Relaxed structures from a DFT study of these cases:
- the reaction Sc(py)* + pyridine(g) → Sc(py)2* (py = pyridine) at a top Sc atom (originally bonded to 5 F) on ScF3(100) at its fivefold site
- the reaction Sc(py)2* + 3 F* → Sc vacancy + ScF3(py)2(g) (py = pyridine) at a top Sc atom (originally bonded to 5 F) on ScF3(100) at its fivefold site
- the reaction Sc* + 3 F* → Sc vacancy + ScF3(g) at a top Sc atom (originally bonded to 5 F) on ScF3(100) at its fivefold site
- the reaction Sc* + 3 F* + 2 pyridine(g) → Sc vacancy + ScF3(py)2(g) (py = pyridine) at a top Sc atom (originally bonded to 5 F) on ScF3(100) at its fivefold site
- the etch reaction ScF3(s) + 2 pyridine(g) → ScF3(py)2(g) (py = pyridine) of bulk ScF3 (Pm-3m)
- a top Sc atom (originally bonded to 5 F) carrying 1 py (py = pyridine) on ScF3(100) at its fivefold site
- a top Sc atom (originally bonded to 5 F) carrying 2 py (py = pyridine) on ScF3(100) at its fivefold site

They can include metastable forms and reference structures, such as a clean host or a free molecule. Learned potentials proposed many of the starting structures, and made any amorphous part.

A slab (C10F90H10N2Sc30), relaxed in r2SCAN+rVV10 with the first 35 atoms held:
142
Lattice="12.7155 0 0 0 12.7155 0 0 0 32.5" pbc="T T F"
F 8.837 1.39 6.002
F 1.21 3.934 6.002
F 6.298 6.477 6
F 11.379 9.02 6.001
F 3.749 11.561 6.002
Sc 8.912 1.263 7.825
Sc 1.282 3.806 7.824
Sc 6.368 6.349 7.822
Sc 11.455 8.892 7.823
Sc 3.825 11.435 7.824
F 10.866 0.598 7.906
F 0.639 1.844 7.917
F 3.237 3.141 7.907
F 5.725 4.387 7.915
F 8.323 5.684 7.906
F 10.812 6.931 7.918
F 0.694 8.227 7.903
F 3.183 9.474 7.919
F 5.78 10.771 7.904
F 8.268 12.017 7.918
F 4.487 0.663 8.087
F 6.963 1.904 8.101
F 9.573 3.205 8.089
F 12.049 4.447 8.099
F 1.943 5.748 8.091
F 4.419 6.989 8.096
F 7.029 8.292 8.088
F 9.506 9.533 8.1
F 12.117 10.835 8.087
F 1.877 12.076 8.102
Sc 0.005 0.001 8.293
Sc 5.091 2.544 8.293
Sc 10.177 5.087 8.293
Sc 2.548 7.63 8.292
Sc 7.634 10.173 8.293
F 1.389 3.689 9.965
F 6.406 6.221 9.961
F 11.551 8.835 9.971
F 3.873 11.316 9.974
F 8.955 1.216 10.079
F 12.653 0.097 10.217
F 5.007 2.68 10.209
F 10.059 5.17 10.192
F 2.428 7.777 10.205
F 7.566 10.318 10.199
F 12.073 4.469 11.801
Sc 1.257 3.819 11.91
Sc 6.357 6.349 11.928
F 4.443 7.026 11.877
F 7.055 8.243 11.935
Sc 11.469 8.898 11.923
Sc 3.829 11.438 11.924
F 4.474 0.631 11.969
F 1.93 5.716 12.044
F 9.576 9.585 12.012
F 1.921 12.104 12.035
Sc 8.897 1.264 12.092
F 6.983 1.941 12.1
F 8.251 5.658 12.098
F 10.758 7.025 12.056
F 12.137 10.797 12.104
F 10.813 0.6 12.234
F 0.619 1.923 12.183
F 3.141 3.163 12.23
F 9.578 3.186 12.2
F 5.684 4.455 12.207
Sc 10.181 5.096 12.212
F 0.639 8.227 12.22
F 3.155 9.556 12.223
Sc 7.643 10.152 12.243
F 5.71 10.762 12.192
F 8.232 12.071 12.214
Sc 0.008 0.006 12.279
Sc 5.072 2.543 12.259
Sc 2.568 7.623 12.26
F 6.121 6.542 13.947
F 1.039 3.957 13.993
F 11.426 8.872 14.009
F 3.806 11.61 14.001
F 8.849 1.276 14.134
F 10.816 5.172 14.099
F 5.017 2.394 14.224
F 2.71 7.503 14.224
F 7.67 9.92 14.181
F 0.096 12.684 14.259
F 8.476 5.937 14.739
F 9.44 3.312 15.634
Sc 6.709 6.286 15.812
F 8.344 12.044 15.832
Sc 1.126 3.901 15.904
Sc 9.949 5.195 15.91
Sc 11.577 8.86 15.916
Sc 3.885 11.466 15.907
F 5.91 4.442 15.989
F 3.035 3.247 16.118
F 0.732 8.233 16.149
F 3.306 9.572 16.14
Sc 8.878 1.301 16.199
F 7.209 8.156 16.192
F 9.734 9.541 16.248
F 5.756 10.844 16.152
F 10.817 0.695 16.265
F 6.961 1.897 16.288
F 0.603 2.007 16.254
Sc 5.023 2.617 16.299
F 1.888 5.689 16.275
F 4.744 6.902 16.276
F 10.823 7.026 16.324
Sc 2.79 7.571 16.343
Sc 7.746 10.16 16.266
F 12.176 10.735 16.262
F 2.009 12.069 16.294
Sc 0.041 0.002 16.36
F 4.447 0.61 16.369
F 11.964 4.491 16.406
F 8.304 5.611 17.082
H 11.395 2.329 18.021
N 9.367 2.693 18.13
F 7.681 10.112 18.115
F 12.677 0.063 18.219
H 6.42 0.65 18.235
F 5.066 2.763 18.156
F 2.677 7.662 18.178
N 8.442 0.24 18.284
H 7.367 3.136 18.431
H 10.441 12.477 18.536
C 10.622 2.851 18.571
C 7.218 0.218 18.824
C 8.374 3.292 18.801
C 9.455 12.432 18.986
C 10.932 3.623 19.68
C 8.6 4.08 19.918
H 11.962 3.717 19.997
C 6.965 12.409 20.081
C 9.284 11.881 20.244
C 9.901 4.253 20.365
H 7.762 4.552 20.413
H 5.955 12.423 20.47
H 10.139 11.471 20.765
C 8.016 11.871 20.805
H 10.111 4.867 21.232
H 7.849 11.448 21.788

A slab (C10F90H10N2Sc30), relaxed in r2SCAN+rVV10 with the first 35 atoms held:
142
Lattice="12.7155 0 0 0 12.7155 0 0 0 32.5" pbc="T T F"
F 8.837 1.39 6.002
F 1.21 3.934 6.002
F 6.298 6.477 6
F 11.379 9.02 6.001
F 3.749 11.561 6.002
Sc 8.912 1.263 7.825
Sc 1.282 3.806 7.824
Sc 6.368 6.349 7.822
Sc 11.455 8.892 7.823
Sc 3.825 11.435 7.824
F 10.866 0.598 7.906
F 0.639 1.844 7.917
F 3.237 3.141 7.907
F 5.725 4.387 7.915
F 8.323 5.684 7.906
F 10.812 6.931 7.918
F 0.694 8.227 7.903
F 3.183 9.474 7.919
F 5.78 10.771 7.904
F 8.268 12.017 7.918
F 4.487 0.663 8.087
F 6.963 1.904 8.101
F 9.573 3.205 8.089
F 12.049 4.447 8.099
F 1.943 5.748 8.091
F 4.419 6.989 8.096
F 7.029 8.292 8.088
F 9.506 9.533 8.1
F 12.117 10.835 8.087
F 1.877 12.076 8.102
Sc 0.005 0.001 8.293
Sc 5.091 2.544 8.293
Sc 10.177 5.087 8.293
Sc 2.548 7.63 8.292
Sc 7.634 10.173 8.293
F 1.389 3.693 9.966
F 6.405 6.219 9.961
F 11.556 8.836 9.971
F 3.88 11.315 9.974
F 8.956 1.216 10.079
F 12.651 0.098 10.217
F 5.009 2.682 10.209
F 10.061 5.166 10.192
F 2.426 7.777 10.205
F 7.559 10.32 10.199
F 12.051 4.404 11.806
Sc 1.255 3.818 11.911
Sc 6.353 6.348 11.928
F 4.418 6.959 11.876
F 6.988 8.264 11.933
Sc 11.467 8.898 11.922
Sc 3.827 11.437 11.923
F 4.411 0.65 11.968
F 1.865 5.736 12.048
F 9.553 9.523 11.997
F 1.899 12.041 12.025
Sc 8.895 1.262 12.091
F 6.961 1.879 12.095
F 8.27 5.723 12.091
F 10.822 7.002 12.051
F 12.075 10.816 12.107
F 10.833 0.662 12.235
F 0.683 1.901 12.181
F 3.161 3.224 12.231
F 9.515 3.205 12.204
F 5.745 4.432 12.213
Sc 10.179 5.093 12.213
F 0.657 8.289 12.228
F 3.215 9.534 12.218
Sc 7.641 10.15 12.243
F 5.729 10.822 12.204
F 8.293 12.048 12.209
Sc 0.007 0.005 12.276
Sc 5.071 2.541 12.258
Sc 2.565 7.622 12.26
F 6.115 6.543 13.947
F 1.035 3.945 13.995
F 11.405 8.868 14.012
F 3.784 11.609 14
F 8.841 1.267 14.131
F 10.813 5.162 14.101
F 5.013 2.386 14.224
F 2.706 7.502 14.224
F 7.685 9.91 14.18
F 0.101 12.681 14.256
F 8.469 5.925 14.737
F 9.427 3.303 15.627
Sc 6.703 6.279 15.81
F 8.351 12.034 15.831
Sc 1.121 3.893 15.906
Sc 9.942 5.183 15.911
Sc 11.568 8.852 15.917
Sc 3.881 11.46 15.904
F 5.905 4.436 15.983
F 3.032 3.242 16.122
F 0.724 8.229 16.147
F 3.304 9.566 16.145
F 5.754 10.837 16.117
F 10.817 0.688 16.249
Sc 8.877 1.292 16.196
F 7.208 8.149 16.194
F 12.169 10.729 16.249
F 6.959 1.888 16.289
F 0.604 1.998 16.257
Sc 5.022 2.609 16.298
F 1.88 5.685 16.269
F 4.738 6.895 16.276
F 10.82 7.013 16.316
Sc 2.784 7.566 16.342
F 9.728 9.53 16.281
Sc 7.739 10.154 16.267
F 2.006 12.062 16.296
F 4.444 0.603 16.37
F 11.957 4.479 16.409
Sc 0.039 12.709 16.354
F 8.297 5.6 17.081
H 11.414 2.29 18.017
N 9.39 2.678 18.124
F 7.623 10.14 18.114
F 12.668 0.046 18.215
F 5.076 2.76 18.156
F 2.665 7.652 18.177
N 8.442 0.236 18.286
H 6.434 0.714 18.288
H 7.395 3.145 18.424
H 10.43 12.406 18.49
C 10.646 2.808 18.576
C 8.402 3.272 18.807
C 7.234 0.261 18.86
C 9.456 12.403 18.968
C 10.959 3.542 19.708
H 11.99 3.615 20.03
C 8.632 4.016 19.952
C 6.999 12.481 20.131
C 9.303 11.88 20.24
C 9.933 4.159 20.41
H 7.796 4.474 20.464
H 6.002 12.537 20.548
H 10.16 11.452 20.744
C 8.052 11.923 20.837
H 10.144 4.737 21.302
H 7.901 11.526 21.833

A slab (C10F90H10N2Sc30), relaxed in r2SCAN+rVV10 with the first 35 atoms held:
142
Lattice="12.7155 0 0 0 12.7155 0 0 0 32.5" pbc="T T F"
F 8.837 1.39 6.002
F 1.21 3.934 6.002
F 6.298 6.477 6
F 11.379 9.02 6.001
F 3.749 11.561 6.002
Sc 8.912 1.263 7.825
Sc 1.282 3.806 7.824
Sc 6.368 6.349 7.822
Sc 11.455 8.892 7.823
Sc 3.825 11.435 7.824
F 10.866 0.598 7.906
F 0.639 1.844 7.917
F 3.237 3.141 7.907
F 5.725 4.387 7.915
F 8.323 5.684 7.906
F 10.812 6.931 7.918
F 0.694 8.227 7.903
F 3.183 9.474 7.919
F 5.78 10.771 7.904
F 8.268 12.017 7.918
F 4.487 0.663 8.087
F 6.963 1.904 8.101
F 9.573 3.205 8.089
F 12.049 4.447 8.099
F 1.943 5.748 8.091
F 4.419 6.989 8.096
F 7.029 8.292 8.088
F 9.506 9.533 8.1
F 12.117 10.835 8.087
F 1.877 12.076 8.102
Sc 0.005 0.001 8.293
Sc 5.091 2.544 8.293
Sc 10.177 5.087 8.293
Sc 2.548 7.63 8.292
Sc 7.634 10.173 8.293
F 1.389 3.69 9.965
F 6.407 6.223 9.962
F 11.552 8.833 9.973
F 3.875 11.317 9.973
F 8.955 1.216 10.078
F 12.654 0.098 10.217
F 5.008 2.681 10.209
F 10.059 5.175 10.192
F 2.427 7.777 10.205
F 7.566 10.317 10.199
F 12.079 4.483 11.798
Sc 1.258 3.821 11.909
Sc 6.358 6.35 11.929
F 4.449 7.041 11.878
F 7.068 8.241 11.939
Sc 11.469 8.899 11.924
Sc 3.831 11.44 11.923
F 4.488 0.629 11.97
F 1.944 5.714 12.044
F 9.58 9.598 12.01
F 1.927 12.118 12.03
Sc 8.898 1.265 12.091
F 6.988 1.954 12.1
F 8.248 5.646 12.101
F 10.747 7.031 12.062
F 12.151 10.794 12.102
F 10.811 0.589 12.233
F 0.608 1.929 12.182
F 3.139 3.152 12.229
F 9.592 3.184 12.196
F 5.673 4.46 12.205
Sc 10.183 5.097 12.211
F 0.636 8.217 12.222
F 3.144 9.562 12.221
Sc 7.645 10.153 12.245
F 5.708 10.751 12.194
F 8.221 12.076 12.213
Sc 0.009 0.007 12.277
Sc 5.074 2.544 12.259
Sc 2.57 7.626 12.26
F 6.123 6.541 13.948
F 1.04 3.96 13.993
F 11.422 8.881 14.011
F 3.803 11.613 14
F 8.853 1.279 14.132
F 10.818 5.168 14.099
F 5.02 2.398 14.224
F 2.714 7.506 14.224
F 7.68 9.922 14.182
F 0.101 12.683 14.257
F 8.484 5.955 14.741
F 9.434 3.318 15.628
Sc 6.712 6.291 15.814
F 8.356 12.047 15.83
Sc 1.129 3.904 15.904
Sc 9.952 5.197 15.909
Sc 11.578 8.864 15.918
Sc 3.889 11.47 15.905
F 5.915 4.446 15.989
F 3.039 3.254 16.12
F 0.735 8.24 16.144
F 3.312 9.575 16.144
F 5.761 10.851 16.135
Sc 8.884 1.305 16.197
F 7.21 8.162 16.197
F 10.823 0.7 16.259
F 6.966 1.899 16.288
F 0.61 2.008 16.251
Sc 5.028 2.621 16.3
F 1.887 5.695 16.272
F 4.746 6.904 16.278
F 10.833 7.025 16.321
Sc 2.791 7.575 16.343
F 9.735 9.54 16.267
Sc 7.748 10.167 16.269
F 12.175 10.739 16.263
F 2.013 12.07 16.294
Sc 0.045 0.005 16.358
F 4.449 0.615 16.368
F 11.966 4.489 16.407
F 8.306 5.609 17.082
H 11.415 2.307 18.029
N 9.39 2.694 18.128
F 7.649 10.142 18.117
F 12.682 0.065 18.218
F 5.073 2.768 18.158
F 2.67 7.664 18.177
N 8.447 0.248 18.285
H 6.432 0.693 18.261
H 7.394 3.16 18.421
H 10.44 12.448 18.513
C 10.644 2.826 18.584
C 7.232 0.255 18.844
C 8.4 3.293 18.804
C 9.461 12.43 18.979
C 10.953 3.564 19.715
C 8.626 4.047 19.944
H 11.982 3.636 20.043
C 6.989 12.473 20.113
C 9.301 11.906 20.25
C 9.925 4.19 20.408
H 7.789 4.516 20.444
H 5.986 12.512 20.518
H 10.158 11.492 20.765
C 8.042 11.93 20.832
H 10.135 4.775 21.294
H 7.885 11.53 21.826

A slab (C10F90H10N2Sc30), relaxed in r2SCAN+rVV10 with the first 35 atoms held:
142
Lattice="12.7155 0 0 0 12.7155 0 0 0 32.5" pbc="T T F"
F 8.837 1.39 6.002
F 1.21 3.934 6.002
F 6.298 6.477 6
F 11.379 9.02 6.001
F 3.749 11.561 6.002
Sc 8.912 1.263 7.825
Sc 1.282 3.806 7.824
Sc 6.368 6.349 7.822
Sc 11.455 8.892 7.823
Sc 3.825 11.435 7.824
F 10.866 0.598 7.906
F 0.639 1.844 7.917
F 3.237 3.141 7.907
F 5.725 4.387 7.915
F 8.323 5.684 7.906
F 10.812 6.931 7.918
F 0.694 8.227 7.903
F 3.183 9.474 7.919
F 5.78 10.771 7.904
F 8.268 12.017 7.918
F 4.487 0.663 8.087
F 6.963 1.904 8.101
F 9.573 3.205 8.089
F 12.049 4.447 8.099
F 1.943 5.748 8.091
F 4.419 6.989 8.096
F 7.029 8.292 8.088
F 9.506 9.533 8.1
F 12.117 10.835 8.087
F 1.877 12.076 8.102
Sc 0.005 0.001 8.293
Sc 5.091 2.544 8.293
Sc 10.177 5.087 8.293
Sc 2.548 7.63 8.292
Sc 7.634 10.173 8.293
F 1.337 3.776 9.96
F 6.447 6.238 9.965
F 11.526 8.852 10.023
F 3.936 11.327 9.958
F 8.976 1.19 10.066
F 12.501 0.091 10.186
F 5.035 2.652 10.205
F 10.091 5.164 10.211
F 2.457 7.717 10.21
F 7.527 10.297 10.207
F 1.884 12.025 11.795
Sc 1.273 3.819 11.908
Sc 6.364 6.35 11.914
F 4.436 6.935 11.946
Sc 3.817 11.438 11.902
F 4.394 0.65 12.04
F 0.684 1.897 11.98
F 12.067 4.41 12.039
F 6.944 8.278 12.022
Sc 11.449 8.893 12.028
F 9.507 9.498 12.017
Sc 8.91 1.264 12.073
F 6.963 1.859 12.093
F 3.184 3.238 12.116
F 9.507 3.196 12.103
F 1.862 5.733 12.133
F 10.862 6.962 12.122
Sc 0.021 0.006 12.168
F 5.775 4.435 12.174
F 8.275 5.768 12.214
F 0.674 8.309 12.234
F 3.239 9.524 12.152
F 12.07 10.841 12.165
F 5.717 10.862 12.223
F 8.318 12.051 12.196
F 10.859 0.675 12.314
Sc 5.082 2.543 12.256
Sc 10.174 5.085 12.273
Sc 2.56 7.628 12.273
Sc 7.629 10.171 12.261
F 1.186 3.689 13.997
F 6.264 6.442 13.99
F 11.336 8.899 14.029
F 3.581 11.541 13.981
F 0.597 0.151 14.093
F 8.816 1.323 14.109
F 4.914 2.531 14.205
F 10.244 5.037 14.242
F 2.792 7.546 14.218
F 7.579 10.097 14.221
F 10.926 0.63 15.462
F 12.209 10.863 15.758
Sc 0.02 0.012 15.947
F 6.995 1.912 15.894
Sc 1.28 3.782 15.905
Sc 6.348 6.347 15.9
F 0.673 8.201 15.895
Sc 3.778 11.436 15.886
Sc 11.491 8.913 16.101
F 9.552 9.574 16.135
F 5.647 10.826 16.112
F 4.41 0.56 16.213
Sc 8.95 1.273 16.158
F 3.105 3.117 16.229
F 9.612 3.151 16.233
F 5.716 4.481 16.196
F 1.942 5.616 16.159
F 8.207 5.682 16.215
F 10.821 7.007 16.188
F 3.173 9.583 16.215
Sc 5.114 2.506 16.3
F 12.16 4.406 16.312
Sc 10.2 5.117 16.346
F 4.524 6.968 16.343
Sc 2.539 7.606 16.337
F 6.998 8.185 16.251
Sc 7.638 10.148 16.323
F 8.361 12.079 16.272
F 0.619 1.907 16.401
F 1.92 12.09 16.445
H 10.562 11.558 17.649
F 11.689 9.313 17.919
N 10.574 0.894 17.977
C 11.083 12.373 18.142
F 5.075 2.475 18.153
H 8.229 3.655 18.192
F 10.143 4.996 18.21
F 2.423 7.614 18.173
F 7.52 10.22 18.179
N 8 1.605 18.294
H 10.697 2.89 18.511
C 11.139 1.907 18.64
H 7.688 12.292 18.602
C 7.905 2.833 18.817
C 12.222 12.122 18.897
C 7.6 0.564 19.04
H 12.578 11.101 18.966
C 12.262 1.736 19.444
C 0.115 0.477 19.552
H 12.685 2.593 19.952
H 1.008 0.322 20.146
C 7.443 3.068 20.1
C 7.102 0.718 20.322
H 7.404 4.083 20.474
C 7.03 1.992 20.869
H 6.788 12.558 20.875
H 6.655 2.142 21.874

A molecule (C10F3H10N2Sc), relaxed in r2SCAN+rVV10:
26
C10F3H10N2Sc
Sc -0.004 0.151 -0.374
F -0.016 0.856 -2.103
F -0.873 -1.535 -0.206
F 0.877 1.245 0.912
N -1.978 1.093 0.375
C -3.142 0.457 0.199
C -4.353 1.01 0.583
C -4.356 2.266 1.172
C -3.147 2.923 1.362
C -1.98 2.302 0.95
H -3.073 -0.527 -0.25
H -5.271 0.461 0.423
H -5.286 2.725 1.485
H -3.104 3.9 1.824
H -1.005 2.755 1.087
N 1.976 -1.034 -0.522
C 3.141 -0.448 -0.219
C 4.354 -1.104 -0.347
C 4.359 -2.415 -0.803
C 3.151 -3.025 -1.111
C 1.981 -2.3 -0.956
H 3.069 0.569 0.148
H 5.272 -0.594 -0.09
H 5.291 -2.956 -0.913
H 3.11 -4.047 -1.463
H 1.006 -2.726 -1.163
